Relaxed structures from a DFT study of these cases:
- HfI4 adsorbed on a full inhibitor layer of butylphosphonic acid (bound by BuPO3H2 → PC4H10O3* + ½ H2; 5.7 per nm²) on bare Ru(0001)
- the reaction [C4H10O3P]H* + HfI4 → [C4H10O3P]HfI3* + HI at a full inhibitor layer of butylphosphonic acid (bound by BuPO3H2 → PC4H10O3* + ½ H2; 5.7 per nm²) on bare Ru(0001)
- the reaction HfI4 → HfI3* + I* at a full inhibitor layer of butylphosphonic acid (bound by BuPO3H2 → PC4H10O3* + ½ H2; 5.7 per nm²) on bare Ru(0001)
- HfI4 adsorbed on a full inhibitor layer of butylphosphonic acid (bound by BuPO3H2 → PC4H10O3* + ½ H2; 5.7 per nm²), less one molecule per cell, on bare Ru(0001)
- the reaction [C4H10O3P]* + HfI4 → I* + [C4H10O3P]HfI3* at a full inhibitor layer of butylphosphonic acid (bound by BuPO3H2 → PC4H10O3* + ½ H2; 5.7 per nm²), less one molecule per cell, on bare Ru(0001)
- the reaction HfI4 → HfI3* + I* at a full inhibitor layer of butylphosphonic acid (bound by BuPO3H2 → PC4H10O3* + ½ H2; 5.7 per nm²), less one molecule per cell, on bare Ru(0001)

They can include metastable forms and reference structures, such as a clean host or a free molecule. Learned potentials proposed many of the starting structures, and made any amorphous part.

A slab (C36H90HfI4O27P9Ru100), relaxed in r2SCAN+rVV10 with the first 50 atoms held:
267
Lattice="13.485 0 0 -6.7425 11.6784 0 0 0 32.5" pbc="T T F"
Ru 0 1.557 6
Ru 2.697 1.557 6
Ru 5.394 1.557 6
Ru 8.091 1.557 6
Ru 10.788 1.557 6
Ru -1.349 3.893 6
Ru 1.348 3.893 6
Ru 4.045 3.893 6
Ru 6.742 3.893 6
Ru 9.439 3.893 6
Ru -2.697 6.229 6
Ru 0 6.229 6
Ru 2.697 6.229 6
Ru 5.394 6.229 6
Ru 8.091 6.229 6
Ru -4.046 8.564 6
Ru -1.349 8.564 6
Ru 1.348 8.564 6
Ru 4.045 8.564 6
Ru 6.742 8.564 6
Ru -5.394 10.9 6
Ru -2.697 10.9 6
Ru 0 10.9 6
Ru 2.697 10.9 6
Ru 5.394 10.9 6
Ru 1.348 0.779 8.126
Ru 4.045 0.779 8.126
Ru 6.742 0.779 8.126
Ru 9.439 0.779 8.126
Ru 12.136 0.779 8.126
Ru 0 3.114 8.126
Ru 2.697 3.114 8.126
Ru 5.394 3.114 8.126
Ru 8.091 3.114 8.126
Ru 10.788 3.114 8.126
Ru -1.349 5.45 8.126
Ru 1.348 5.45 8.126
Ru 4.045 5.45 8.126
Ru 6.742 5.45 8.126
Ru 9.439 5.45 8.126
Ru -2.697 7.786 8.126
Ru 0 7.786 8.126
Ru 2.697 7.786 8.126
Ru 5.394 7.786 8.126
Ru 8.091 7.786 8.126
Ru -4.046 10.121 8.126
Ru -1.349 10.121 8.126
Ru 1.348 10.121 8.126
Ru 4.045 10.121 8.126
Ru 6.742 10.121 8.126
Ru 5.399 1.553 10.241
Ru 10.786 1.555 10.244
Ru 4.04 3.897 10.249
Ru 5.393 6.231 10.247
Ru 0.003 1.563 10.256
Ru 2.699 1.559 10.251
Ru 8.091 1.561 10.258
Ru -1.35 3.89 10.267
Ru 1.343 3.899 10.263
Ru 6.754 3.892 10.253
Ru 9.428 3.892 10.271
Ru -2.702 6.226 10.266
Ru 0 6.226 10.265
Ru 2.688 6.233 10.266
Ru 8.092 6.233 10.256
Ru -4.048 8.561 10.257
Ru -1.346 8.563 10.256
Ru 1.35 8.56 10.268
Ru 4.046 8.563 10.259
Ru 6.741 8.565 10.257
Ru -5.393 10.899 10.259
Ru -2.691 10.895 10.254
Ru 0.01 10.895 10.258
Ru 2.704 10.886 10.258
Ru 5.395 10.898 10.26
Ru 9.436 0.749 12.266
Ru 1.366 0.785 12.293
Ru 4.064 0.782 12.27
Ru 6.733 0.767 12.282
Ru 12.129 0.797 12.268
Ru 0 3.111 12.312
Ru 2.692 3.115 12.278
Ru 5.388 3.109 12.253
Ru 8.076 3.087 12.329
Ru 10.771 3.096 12.288
Ru -1.363 5.447 12.302
Ru 6.737 5.444 12.275
Ru 1.349 5.466 12.31
Ru 4.046 5.466 12.291
Ru 9.422 5.457 12.301
Ru -2.694 7.788 12.287
Ru -0.005 7.772 12.288
Ru 2.72 7.803 12.32
Ru 5.398 7.782 12.253
Ru 8.074 7.794 12.3
Ru -4.034 10.125 12.281
Ru -1.315 10.127 12.29
Ru 1.375 10.105 12.286
Ru 4.067 10.094 12.32
Ru 6.746 10.12 12.299
O 9.303 0.598 14.316
O 12.047 0.808 14.323
O 4.071 0.789 14.368
O 2.636 3.144 14.396
O 10.681 3.101 14.373
O 5.223 3.206 14.432
O 6.642 5.27 14.35
O 1.382 5.388 14.442
O 9.452 5.4 14.435
O -0.162 7.7 14.372
O 8.138 7.933 14.39
O -3.927 10.212 14.425
O 1.527 0.639 14.48
O 7.994 2.828 14.517
O 0.087 3.265 14.484
O 4.117 5.485 14.525
O -2.611 8.055 14.514
O 4.325 10.05 14.494
O -1.12 10.095 14.456
O 6.777 0.699 14.556
H 4.301 2.86 14.593
H -0.836 4.462 14.644
O -1.536 5.222 14.643
O 3.056 7.746 14.586
H -3.293 8.797 14.607
O 6.733 10.444 14.582
H -6.043 11.262 14.581
H 3.451 6.82 14.722
H -0.173 11.421 14.758
P 8.179 1.393 14.949
P 1.422 3.92 14.907
P 5.37 4.732 14.944
P 5.317 11.112 14.932
P -3.852 11.677 14.89
P 10.551 4.489 14.951
P -1.169 8.656 14.953
H 5.498 8.507 15.097
O 1.567 9.608 15.483
H 8.212 5.775 15.6
H 1.195 6.549 15.607
O 5.894 7.787 15.637
P 7.476 7.723 15.697
P 2.285 8.37 15.842
O 7.835 6.338 16.335
O 1.459 7.132 16.376
H 12.255 1.787 16.485
C 8.516 1.176 16.706
C 1.521 3.916 16.703
C 10.314 4.309 16.725
C 5.553 4.448 16.705
H 7.721 9.845 16.68
C 5.236 11.36 16.718
C -3.793 11.658 16.692
H 8.53 0.086 16.826
H 9.565 1.495 16.758
H 3.428 2.082 16.809
H 9.27 3.984 16.811
H 6.617 4.206 16.757
C -1.248 8.602 16.754
H 5.029 3.511 16.914
H -4.373 8.81 16.934
H 1.684 2.879 17.004
H 2.42 4.485 16.963
H 0.009 5.422 17.008
H -2.296 8.393 16.995
C 8.018 8.841 16.972
H 4.262 9.134 16.953
H -3.319 10.727 17.007
H 4.168 11.335 16.958
H -4.832 11.592 17.026
H 0.18 0.989 17.117
H 10.922 3.461 17.051
H -0.682 7.719 17.061
C 12.572 1.013 17.189
H -0.537 3.772 17.203
H -3.495 6.375 17.248
C 3.39 8.56 17.244
H 5.692 10.509 17.231
H -1.281 10.723 17.165
H 4.699 1.038 17.378
C 3.612 1.169 17.378
C 0.288 4.451 17.419
H 0.283 9.986 17.367
H 5.476 6.481 17.457
H 3.733 7.559 17.505
C -0.781 9.824 17.537
H 7.552 2.893 17.608
C -2.925 5.519 17.616
H -1.873 5.803 17.577
C 7.729 1.841 17.831
C 5.216 5.476 17.776
H 6.744 1.375 17.935
H 4.135 5.471 17.959
H 2.56 10.272 18.264
C 7.534 8.501 18.379
H 6.441 8.586 18.427
C 2.699 9.201 18.449
H 11.034 1.336 18.623
C 12.125 1.36 18.608
H 7.771 7.459 18.616
H 1.697 8.781 18.585
H 1.993 1.455 18.746
C 3.08 1.317 18.8
H -1.073 2.39 18.842
H 2.271 5.803 18.842
C 0.471 4.579 18.933
H 7.029 5.303 18.878
H 9.436 2.314 19.016
C -1.069 9.64 19.023
C 8.51 1.745 19.142
H 3.544 3.416 19.062
H 9.096 4.996 19.097
C 5.962 5.131 19.059
C 10.165 5.232 19.059
H 0.789 6.714 19.065
H -5.521 10.46 19.14
H 5.859 4.061 19.248
H -2.137 9.432 19.162
H 3.23 0.374 19.34
H 8.816 0.704 19.295
H 0.925 3.661 19.326
C 1.3 5.788 19.341
H 10.685 4.328 19.403
H -0.514 4.652 19.404
H -0.548 8.744 19.383
H -4.227 9.313 19.359
C -5.316 9.422 19.413
H 5.54 0.058 19.536
H 5.692 11.071 19.482
C 3.697 2.464 19.578
H 4.54 9.262 19.558
C 12.644 0.441 19.704
H 4.772 2.32 19.7
H -3.511 7.301 19.664
C 3.492 8.99 19.733
H 0.238 0.546 19.838
H 0.4 11.043 19.77
C -0.669 10.841 19.862
C -3.001 6.39 19.989
H -1.929 6.602 19.994
H 3.493 7.922 19.968
H 5.626 6.981 20.143
H 7.612 3.332 20.319
C 5.504 5.905 20.282
C 7.803 2.26 20.386
H 1.482 5.808 20.418
H 4.448 5.713 20.493
H 6.849 1.756 20.553
H 3.259 2.556 20.574
H 12.174 0.668 20.663
H 3.003 10.854 20.73
C 7.695 9.151 20.832
H 6.615 9.291 20.922
C 2.946 9.778 20.913
H -0.89 10.689 20.921
H -3.304 6.184 21.017
H 7.92 8.123 21.13
H 1.899 9.526 21.098
H 6.075 5.619 21.169
H 8.422 2.094 21.272
H -5.308 9.82 21.547
H 3.503 9.566 21.828
I -1.511 3.502 22.295
I -0.349 7.702 22.724
I 2.622 4.541 23.261
Hf 0.061 5.216 23.617
I -0.519 5.113 26.215

A slab (C32H80HfI4O24P8Ru100), relaxed in r2SCAN+rVV10 with the first 50 atoms held:
249
Lattice="13.485 0 0 -6.7425 11.6784 0 0 0 32.5" pbc="T T F"
Ru 0 1.557 6
Ru 2.697 1.557 6
Ru 5.394 1.557 6
Ru 8.091 1.557 6
Ru 10.788 1.557 6
Ru -1.349 3.893 6
Ru 1.348 3.893 6
Ru 4.045 3.893 6
Ru 6.742 3.893 6
Ru 9.439 3.893 6
Ru -2.697 6.229 6
Ru 0 6.229 6
Ru 2.697 6.229 6
Ru 5.394 6.229 6
Ru 8.091 6.229 6
Ru -4.046 8.564 6
Ru -1.349 8.564 6
Ru 1.348 8.564 6
Ru 4.045 8.564 6
Ru 6.742 8.564 6
Ru -5.394 10.9 6
Ru -2.697 10.9 6
Ru 0 10.9 6
Ru 2.697 10.9 6
Ru 5.394 10.9 6
Ru 1.348 0.779 8.126
Ru 4.045 0.779 8.126
Ru 6.742 0.779 8.126
Ru 9.439 0.779 8.126
Ru 12.136 0.779 8.126
Ru 0 3.114 8.126
Ru 2.697 3.114 8.126
Ru 5.394 3.114 8.126
Ru 8.091 3.114 8.126
Ru 10.788 3.114 8.126
Ru -1.349 5.45 8.126
Ru 1.348 5.45 8.126
Ru 4.045 5.45 8.126
Ru 6.742 5.45 8.126
Ru 9.439 5.45 8.126
Ru -2.697 7.786 8.126
Ru 0 7.786 8.126
Ru 2.697 7.786 8.126
Ru 5.394 7.786 8.126
Ru 8.091 7.786 8.126
Ru -4.046 10.121 8.126
Ru -1.349 10.121 8.126
Ru 1.348 10.121 8.126
Ru 4.045 10.121 8.126
Ru 6.742 10.121 8.126
Ru 5.403 1.556 10.247
Ru 10.777 1.553 10.242
Ru 0.001 6.225 10.238
Ru 0.005 1.565 10.252
Ru 2.699 1.561 10.254
Ru 8.1 1.559 10.262
Ru -1.354 3.89 10.257
Ru 1.343 3.898 10.257
Ru 4.044 3.896 10.257
Ru 6.75 3.897 10.263
Ru 9.432 3.897 10.26
Ru -2.704 6.222 10.255
Ru 2.696 6.227 10.255
Ru 5.4 6.231 10.251
Ru 8.091 6.231 10.254
Ru -4.054 8.562 10.262
Ru -1.352 8.56 10.252
Ru 1.349 8.562 10.273
Ru 4.048 8.574 10.251
Ru 6.743 8.567 10.262
Ru -5.396 10.9 10.265
Ru -2.693 10.895 10.255
Ru 0.018 10.884 10.268
Ru 2.695 10.891 10.283
Ru 5.394 10.901 10.262
Ru 1.369 0.792 12.298
Ru 4.069 0.784 12.271
Ru 6.746 0.753 12.267
Ru 9.432 0.777 12.317
Ru 12.122 0.823 12.258
Ru -0.023 3.126 12.303
Ru 2.683 3.123 12.289
Ru 5.384 3.113 12.275
Ru 8.096 3.125 12.315
Ru 10.769 3.147 12.275
Ru -1.387 5.429 12.272
Ru 6.754 5.45 12.312
Ru 9.466 5.43 12.276
Ru 1.338 5.469 12.292
Ru 4.051 5.464 12.291
Ru -0.034 7.744 12.279
Ru -2.724 7.756 12.287
Ru 2.741 7.785 12.282
Ru 5.399 7.796 12.252
Ru 8.074 7.786 12.316
Ru -4.04 10.128 12.292
Ru -1.328 10.108 12.285
Ru 4.076 10.122 12.324
Ru 6.737 10.128 12.313
Ru 1.366 10.061 12.364
O 12.001 0.951 14.309
O 4.13 0.773 14.404
O 8.004 2.993 14.44
O 0.022 3.235 14.399
O 2.575 3.204 14.432
O 1.306 5.412 14.406
O -0.38 7.538 14.351
O 8.087 7.946 14.428
O -1.246 9.992 14.381
O -3.954 10.23 14.442
O 1.579 0.697 14.487
O 6.775 0.727 14.459
O 9.254 0.759 14.459
O 5.117 3.234 14.516
O 6.63 5.264 14.474
O 3.244 7.803 14.465
O 4.275 10.209 14.506
H 4.115 3.038 14.589
O 4.101 5.522 14.558
O -2.77 7.967 14.563
H -3.445 8.704 14.633
O 1.493 9.563 14.649
H -6.076 11.336 14.633
H 5.838 0.913 14.726
H 3.571 6.859 14.697
O 6.678 10.569 14.665
P 2.906 0.008 14.906
P 8.076 1.567 14.937
P 1.286 3.939 14.876
P -1.314 8.582 14.915
P 5.319 4.746 15.024
P 5.261 11.268 14.956
H 5.573 8.586 15.105
H 1.244 6.621 15.425
P 2.229 8.541 15.449
H 7.571 5.696 15.665
O 5.908 7.926 15.746
P 7.491 7.765 15.77
O 1.487 7.327 16.112
O 7.786 6.357 16.391
H -1.03 1.991 16.525
C 2.984 0.01 16.708
C 7.975 1.613 16.725
C 1.299 4.012 16.675
H -0.205 5.582 16.713
C -1.254 8.663 16.719
H -5.615 9.858 16.732
C 5.173 11.605 16.725
H 3.249 2.147 16.813
H 8.738 3.623 16.757
C 5.406 4.527 16.813
H 4.091 9.086 16.804
H 2.849 10.319 16.816
H -1.127 10.821 16.782
H 10.865 0.136 16.946
H 0.321 0.959 16.867
H 2.237 4.522 16.929
C 3.018 9.246 16.906
H 6.928 1.822 16.978
H 4.838 3.616 17.017
H 6.454 4.272 17.006
H -4.275 8.75 16.976
C 8.122 8.845 17.033
H -3.218 10.796 17.028
H 8.201 0.619 17.121
C 12.759 1.134 17.132
H 1.375 2.994 17.064
H -0.677 7.805 17.068
H -2.278 8.517 17.078
H 0.383 10.028 17.069
H -4.782 11.569 17.068
H 9.928 2.422 17.184
H 4.674 1.231 17.255
C 8.875 2.695 17.32
C 0.123 4.743 17.333
C -0.685 9.962 17.294
H 5.449 10.708 17.285
C 3.582 1.255 17.351
H -0.737 4.069 17.402
H 5.169 6.624 17.359
C 4.951 5.637 17.764
H 3.861 5.589 17.876
C 2.557 8.736 18.271
H 1.467 8.755 18.349
H 2.846 7.689 18.39
C 7.63 8.526 18.447
C -0.832 1.452 18.622
H 1.316 5.996 18.583
H 7.499 7.449 18.566
H 6.643 8.978 18.601
H 9.255 5.007 18.715
C 0.521 5.253 18.716
C 3.178 1.347 18.819
H -0.208 2.328 18.835
C 8.578 2.952 18.791
C -0.926 10.056 18.797
H 2.085 1.4 18.874
H 11.625 1.751 18.861
H 7.509 3.166 18.907
H -1.146 6.63 18.933
H 6.086 0.525 18.968
H 6.693 5.659 19.013
H -2.007 10.058 18.983
H 3.481 3.475 19.068
C 5.617 5.487 19.129
H 2.976 10.629 19.221
H -6.224 11.528 19.183
H 3.463 0.419 19.329
H 10.462 3.87 19.32
C 9.397 4.112 19.329
H 0.966 4.43 19.29
H -0.547 9.15 19.285
H 0.794 11.272 19.321
H 8.769 2.046 19.379
H -3.934 8.482 19.392
H 4.25 9.443 19.39
C 3.159 9.561 19.403
H -4.669 10.073 19.376
C -0.293 11.285 19.435
C 13.07 0.3 19.53
C 3.779 2.536 19.543
H 4.87 2.483 19.532
H 5.522 4.455 19.473
C -0.625 5.861 19.511
C -4.888 9.01 19.522
H 5.573 11.191 19.555
H -1.363 5.105 19.783
H 5.099 7.462 19.86
C 5.032 6.418 20.175
H 3.975 6.189 20.342
H 9.123 4.368 20.354
H -0.27 6.322 20.435
H -0.512 11.347 20.503
H -0.258 0.634 20.557
H 3.461 2.577 20.586
C 2.609 9.169 20.766
H 1.536 9.366 20.822
C 8.061 8.772 20.926
H 2.761 8.104 20.957
H 5.547 6.325 21.133
H 7.878 7.708 21.097
H 7.116 9.301 21.077
H 3.091 9.725 21.572
H -4.722 9.116 21.688
I 10.436 1.346 22.117
I 6.563 3.294 22.375
I 10.215 5.606 23.167
Hf 9.029 3.221 23.405
I 8.878 2.566 25.983

A slab (C32H80HfI4O24P8Ru100), relaxed in r2SCAN+rVV10 with the first 50 atoms held:
249
Lattice="13.485 0 0 -6.7425 11.6784 0 0 0 32.5" pbc="T T F"
Ru 0 1.557 6
Ru 2.697 1.557 6
Ru 5.394 1.557 6
Ru 8.091 1.557 6
Ru 10.788 1.557 6
Ru -1.349 3.893 6
Ru 1.348 3.893 6
Ru 4.045 3.893 6
Ru 6.742 3.893 6
Ru 9.439 3.893 6
Ru -2.697 6.229 6
Ru 0 6.229 6
Ru 2.697 6.229 6
Ru 5.394 6.229 6
Ru 8.091 6.229 6
Ru -4.046 8.564 6
Ru -1.349 8.564 6
Ru 1.348 8.564 6
Ru 4.045 8.564 6
Ru 6.742 8.564 6
Ru -5.394 10.9 6
Ru -2.697 10.9 6
Ru 0 10.9 6
Ru 2.697 10.9 6
Ru 5.394 10.9 6
Ru 1.348 0.779 8.126
Ru 4.045 0.779 8.126
Ru 6.742 0.779 8.126
Ru 9.439 0.779 8.126
Ru 12.136 0.779 8.126
Ru 0 3.114 8.126
Ru 2.697 3.114 8.126
Ru 5.394 3.114 8.126
Ru 8.091 3.114 8.126
Ru 10.788 3.114 8.126
Ru -1.349 5.45 8.126
Ru 1.348 5.45 8.126
Ru 4.045 5.45 8.126
Ru 6.742 5.45 8.126
Ru 9.439 5.45 8.126
Ru -2.697 7.786 8.126
Ru 0 7.786 8.126
Ru 2.697 7.786 8.126
Ru 5.394 7.786 8.126
Ru 8.091 7.786 8.126
Ru -4.046 10.121 8.126
Ru -1.349 10.121 8.126
Ru 1.348 10.121 8.126
Ru 4.045 10.121 8.126
Ru 6.742 10.121 8.126
Ru 5.401 1.549 10.244
Ru 0.006 1.561 10.245
Ru 10.776 1.555 10.239
Ru -1.358 3.896 10.249
Ru -0.001 6.23 10.241
Ru 2.697 1.563 10.262
Ru 8.102 1.562 10.263
Ru 1.346 3.896 10.256
Ru 4.035 3.888 10.253
Ru 6.753 3.898 10.261
Ru 9.433 3.897 10.262
Ru -2.704 6.23 10.261
Ru 2.689 6.229 10.251
Ru 5.396 6.23 10.254
Ru 8.087 6.228 10.256
Ru -4.05 8.558 10.264
Ru -1.349 8.565 10.259
Ru 1.35 8.563 10.271
Ru 4.05 8.576 10.256
Ru 6.749 8.557 10.266
Ru -5.397 10.896 10.262
Ru -2.691 10.894 10.258
Ru 0.02 10.89 10.271
Ru 2.7 10.895 10.281
Ru 5.395 10.888 10.256
Ru 12.136 0.801 12.244
Ru 1.356 0.781 12.301
Ru 4.059 0.785 12.279
Ru 6.748 0.775 12.274
Ru 9.452 0.786 12.318
Ru -0.037 3.119 12.275
Ru 2.666 3.127 12.316
Ru 5.382 3.1 12.256
Ru 8.098 3.125 12.322
Ru 10.778 3.152 12.269
Ru -1.393 5.435 12.272
Ru 4.027 5.446 12.272
Ru 6.734 5.439 12.316
Ru 9.464 5.429 12.28
Ru 1.317 5.463 12.295
Ru -2.7 7.776 12.305
Ru -0.023 7.763 12.287
Ru 2.741 7.789 12.279
Ru 5.402 7.789 12.262
Ru 8.1 7.75 12.328
Ru -4.043 10.13 12.287
Ru -1.315 10.135 12.292
Ru 1.384 10.077 12.348
Ru 4.071 10.14 12.333
Ru 6.757 10.1 12.307
O 1.463 0.728 14.446
O 4.009 0.836 14.402
O 12.262 0.825 14.383
O -0.071 3.098 14.395
O 5.188 3.114 14.449
O 1.11 5.354 14.406
O 8.375 7.559 14.429
O -0.268 7.669 14.371
O 3.308 7.793 14.433
O -1.101 10.146 14.446
O -3.971 10.269 14.405
O 6.823 0.77 14.47
O 9.39 0.826 14.459
O 8.012 2.973 14.455
O 2.482 3.218 14.479
O 6.492 5.199 14.474
O 3.995 5.427 14.455
O 6.705 10.149 14.481
O 4.228 10.376 14.519
H -0.53 1.522 14.608
H 4.473 2.434 14.647
H 3.59 6.828 14.634
O -2.642 8.161 14.6
H -3.299 8.94 14.636
H -0.126 11.502 14.712
O 1.598 9.598 14.783
P 2.763 0.064 14.878
P 8.164 1.553 14.947
P 1.172 3.885 14.884
P 5.526 11.003 14.948
P 5.179 4.624 14.967
P -1.182 8.714 14.959
H 6.346 8.742 15.222
H 1.253 6.643 15.432
P 2.351 8.522 15.487
H 7.47 5.377 15.619
P 7.833 7.409 15.805
O 6.346 7.947 15.843
O 1.587 7.298 16.122
O 7.858 5.948 16.361
H -0.414 5.625 16.507
H -1.183 4.066 16.618
C 8.046 1.555 16.742
C 0.967 3.977 16.674
C 5.076 4.467 16.75
H 4.32 8.703 16.736
H -4.507 9.248 16.728
C 5.756 11.298 16.712
C -3.831 11.627 16.678
H 12.064 1.717 16.764
C -1.111 8.745 16.764
H 3.346 10.164 16.845
H -3.143 10.791 16.84
H 6.827 11.496 16.793
H 4.355 3.657 16.907
C 3.307 9.076 16.911
H 10.658 0.711 16.967
H 6.976 1.583 16.982
H 8.361 3.67 16.967
C -0.361 4.663 17.026
H 3.672 6.054 17.041
H 8.426 0.599 17.117
H 4.424 1.416 17.09
H 0.984 2.959 17.076
H 6.046 4.108 17.108
H 1.821 4.518 17.093
H -0.623 7.822 17.085
C -4.737 8.245 17.082
H -2.146 8.691 17.109
H 0.589 10.048 17.084
H -0.944 10.876 17.078
H -4.795 11.308 17.085
H 9.816 2.738 17.154
H -3.8 7.689 17.169
C 11.706 0.808 17.259
H 2.789 2.016 17.314
H 5.563 10.378 17.267
C 8.748 2.744 17.396
H 5.327 6.519 17.397
C -0.449 9.958 17.415
C 3.431 1.143 17.466
C 4.602 5.709 17.503
H 2.621 7.552 18.275
C 2.825 8.621 18.286
H 7.127 8.902 18.346
C 8.019 8.27 18.425
C -0.574 4.885 18.521
H 1.876 9.103 18.528
H 0.612 6.693 18.6
H -1.559 5.346 18.657
H 7.662 7.262 18.663
C 11.813 0.987 18.774
H 0.409 1.62 18.794
C 3.516 0.792 18.95
C 8.552 2.761 18.905
C -0.518 9.866 18.937
H 11.373 1.954 19.039
H -0.617 3.919 19.039
C 4.351 5.412 18.98
H 7.478 2.712 19.126
H 3.725 4.519 19.051
H 8.786 4.908 19.065
H -2.55 11.619 19.06
H 1.458 5.275 19.204
C 0.485 5.768 19.168
H 4.751 8.36 19.211
H -1.569 9.8 19.243
H -6.566 11.594 19.191
H 11.201 0.236 19.283
H 6.469 0.314 19.313
H 2.536 0.442 19.289
C -0.249 0.916 19.313
H 8.983 1.856 19.348
H -0.064 8.925 19.266
H -4.206 9.768 19.312
H 4.12 9.987 19.335
H 6.287 4.485 19.363
H 3.766 6.224 19.414
C 3.832 8.932 19.387
H 1.225 11.077 19.404
H 4.902 2.381 19.475
C 9.157 3.999 19.548
H 10.246 3.997 19.456
H -3.701 8.12 19.639
C -4.582 8.769 19.56
C 0.155 11.039 19.633
C 3.976 1.931 19.844
C 5.618 5.227 19.802
H 3.219 2.717 19.892
H 6.173 6.166 19.871
H 0.214 6.035 20.192
H -0.219 1.159 20.378
H 8.912 4.063 20.611
H 0.053 10.977 20.719
H 5.39 4.901 20.82
C 3.277 8.63 20.773
H 7.284 9.448 20.835
H 4.158 1.587 20.864
H 2.978 7.582 20.863
C 8.167 8.805 20.892
H 2.389 9.237 20.974
H 7.83 7.805 21.177
H 4.007 8.839 21.557
H -4.682 9.181 21.695
I 9.545 0.76 22.357
I -1.073 4.019 22.365
Hf 10.312 2.974 23.643
I 8.303 4.735 23.722
I 11.026 2.339 26.13
